Relaxed surfaces of Ag3AsS4 (Pmn21)

Miller indices refer to the conventional cell with roughly a = 7.8 Å, b = 7.0 Å, c = 6.6 Å. A slab's termination, or an adsorbate's site, needn't be the most stable one. Unless it was free, the lattice is the bulk crystal's, which may come from another functional.

A (120) slab (24 Ag, 8 As and 32 S atoms), relaxed in r2SCAN:
64
Lattice="6.6154 0 0 0 17.124 0 0 0 28.1855" pbc="T T F"
S 6.082 4.058 7.188
S 2.8 6.935 7.614
Ag 3.787 4.665 7.887
Ag 0.49 6.156 8.06
S 6.089 0.816 8.627
S 2.374 2.769 8.722
As 0.172 2.873 8.882
S 5.721 7.815 9.391
As 3.51 7.669 9.539
Ag 3.87 0.888 9.628
S 2.788 9.708 9.793
S 6.023 14.069 10.326
Ag 0.476 9.545 10.601
Ag 6.383 16.537 10.716
Ag 3.494 3.796 10.803
S 6.067 3.825 10.757
Ag 0.308 6.266 11.056
Ag 3.797 14.727 11.105
S 2.849 6.325 11.189
S 2.446 16.809 11.274
Ag 3.229 10.496 12.118
S 5.81 10.999 12.102
S 2.254 12.908 12.078
As 0.074 13.033 12.134
S 5.639 0.497 12.933
Ag 0.291 2.715 12.868
As 3.45 0.569 13.034
S 2.805 2.667 13.103
S 6.106 7.027 13.404
Ag 3.591 7.274 13.429
S 5.883 14.075 13.907
Ag 0.01 9.509 14.05
Ag 3.318 14.034 14.135
S 2.575 9.468 14.279
Ag 0.283 16.269 14.756
S 2.799 16.517 14.782
S 6.113 3.752 15.083
As 0.142 5.85 15.152
Ag 3.598 3.705 15.317
S 2.331 5.922 15.252
As 3.382 10.51 16.052
S 5.562 10.636 16.107
S 2.503 12.545 16.083
Ag 6.537 13.047 16.068
S 5.754 6.734 16.912
S 6.157 0.094 16.997
Ag 3.616 0.153 17.13
Ag 0.489 8.816 17.081
Ag 0.186 2.623 17.383
S 2.759 2.594 17.428
Ag 3.075 7.006 17.469
Ag 3.783 13.999 17.584
S 2.716 9.474 17.86
S 6.096 13.835 18.392
Ag 0.562 5.531 18.557
As 0.202 15.874 18.647
S 2.414 15.728 18.794
As 3.48 3.546 19.304
S 5.682 3.65 19.464
S 2.781 5.603 19.559
Ag 3.798 0.264 20.125
Ag 0.479 1.754 20.299
S 6.108 16.608 20.572
S 2.774 2.361 20.997

A (010) slab (12 Ag, 4 As and 16 S atoms), relaxed in r2SCAN:
32
Lattice="6.6154 0 0 0 7.8169 0 0 0 26.15" pbc="T T F"
S 6.108 2.139 7.094
S 6.108 5.678 7.094
Ag 3.87 1.842 8.01
Ag 3.87 5.974 8.01
S 2.36 3.908 8.098
As 0.162 3.908 8.2
Ag 6.436 0 8.428
S 2.487 0 8.954
S 5.964 3.908 10.266
Ag 3.381 3.908 10.441
As 3.443 0 10.941
S 5.635 0 10.882
Ag 0.287 2.077 11.732
Ag 0.287 5.74 11.732
S 2.785 1.832 11.966
S 2.785 5.985 11.966
S 6.093 2.076 14.184
S 6.093 5.74 14.184
Ag 3.594 1.831 14.418
Ag 3.594 5.986 14.418
As 0.135 3.908 15.209
S 2.327 3.908 15.268
Ag 0.074 0 15.709
S 2.657 0 15.884
S 5.794 3.908 17.196
Ag 3.128 3.908 17.722
As 3.469 0 17.95
S 5.667 0 18.052
Ag 0.562 2.066 18.14
Ag 0.562 5.751 18.14
S 2.8 1.769 19.056
S 2.8 6.047 19.056

A (110) slab (12 Ag, 4 As and 16 S atoms), relaxed in r2SCAN with the first 12 atoms held:
32
Lattice="6.6154 0 0 0 10.4844 0 0 0 23.772" pbc="T T F"
S 6.105 4.646 10.003
Ag 3.618 4.571 10.363
S 2.798 0.25 10.95
Ag 0.31 10.368 10.984
S 5.932 8.049 11.12
Ag 3.353 8.267 11.363
Ag 0.045 3.96 12.409
S 2.624 4.177 12.652
S 6.105 1.492 12.822
Ag 3.618 1.858 12.788
Ag 0.31 7.656 13.409
S 2.798 7.58 13.769
S 2.802 10.156 7.307
S 6.108 7.214 7.608
Ag 0.52 9.464 7.867
Ag 3.864 8.074 8.121
S 2.971 2.966 8.48
S 5.746 0.828 8.847
As 3.534 0.928 8.938
Ag 0.6 2.763 8.894
As 0.191 6.689 9.609
S 2.381 6.672 9.602
As 3.499 5.538 14.163
S 5.689 5.555 14.17
As 0.226 0.815 14.834
S 2.438 0.915 14.925
Ag 3.907 9.463 14.878
S 6.279 9.261 15.292
Ag 0.556 4.153 15.651
Ag 3.827 2.763 15.905
S 2.8 5.013 16.164
S 6.109 2.071 16.465

A (230) slab (36 Ag, 12 As and 48 S atoms), relaxed in r2SCAN with the first 48 atoms held:
96
Lattice="6.6154 0 0 0 27.2984 0 0 0 28.3304" pbc="T T F"
S 6.105 24.262 11.201
Ag 3.618 24.628 11.237
As 3.491 17.671 11.279
S 5.678 17.675 11.285
S 2.798 19.766 11.292
Ag 0.045 26.764 11.267
Ag 3.618 10.747 11.376
S 2.624 26.93 11.547
S 5.932 14.017 12.782
Ag 0.31 2.902 12.953
S 6.105 21.181 13.037
S 2.37 23.273 13.044
Ag 3.353 14.184 13.062
Ag 0.31 16.319 13.092
S 2.798 16.685 13.128
As 0.183 23.277 13.05
S 6.105 7.256 13.202
Ag 3.618 7.622 13.238
As 3.491 0.664 13.279
S 5.678 0.668 13.286
S 2.798 2.76 13.292
Ag 0.045 9.757 13.268
Ag 3.618 21.039 13.376
S 2.624 9.924 13.548
S 5.932 24.309 14.783
S 6.105 4.175 15.038
S 2.37 6.266 15.045
Ag 0.31 13.194 14.954
As 0.183 6.27 15.051
Ag 3.353 24.476 15.063
Ag 0.31 26.611 15.092
S 2.798 26.977 15.128
S 6.105 17.547 15.203
Ag 3.618 17.913 15.239
As 3.491 10.956 15.28
S 5.678 10.96 15.286
S 2.798 13.051 15.293
Ag 0.045 20.049 15.268
Ag 3.618 4.032 15.377
S 2.624 20.215 15.548
S 5.932 7.302 16.783
S 6.105 14.466 17.039
S 2.37 16.558 17.045
Ag 0.31 23.486 16.955
Ag 3.353 7.469 17.063
Ag 0.31 9.604 17.093
S 2.798 9.97 17.129
As 0.183 16.562 17.052
S 6.173 3.522 7.175
S 2.862 6.527 7.392
Ag 3.952 4.347 7.811
Ag 0.606 5.671 7.847
S 2.471 2.591 8.894
S 6.244 0.498 8.993
As 0.268 2.585 9.019
S 5.82 7.412 9.042
As 3.606 7.44 9.234
S 2.992 9.517 9.226
S 6.13 13.862 9.176
S 2.758 16.752 9.445
Ag 0.635 9.273 9.724
Ag 3.984 0.802 9.825
Ag 3.877 14.574 9.812
Ag 0.432 16.065 9.929
S 6.09 3.751 10.743
Ag 3.502 3.773 10.943
Ag 0.41 6.198 10.973
S 2.383 12.95 11.039
S 2.942 6.341 11.059
S 6.069 10.908 11.119
As 0.196 12.973 11.05
Ag 0.439 19.619 11.443
Ag 3.746 14.613 16.887
S 2.762 23.325 17.211
S 6.249 0.593 17.272
As 3.504 21.26 17.28
S 5.69 21.283 17.292
Ag 3.718 0.736 17.358
Ag 0.194 3.162 17.387
S 2.783 3.183 17.588
Ag 3.74 18.167 18.401
Ag 0.676 6.132 18.505
Ag 0.569 19.658 18.519
Ag 3.942 24.96 18.607
S 6.066 17.481 18.886
S 6.3 24.715 19.105
As 0.299 26.793 19.097
S 2.822 20.371 19.155
As 3.576 4.35 19.311
S 2.937 6.436 19.337
S 2.512 26.821 19.289
S 5.778 4.344 19.437
Ag 3.914 1.263 20.483
Ag 0.644 2.587 20.52
S 6.17 0.407 20.938
S 2.865 3.412 21.155
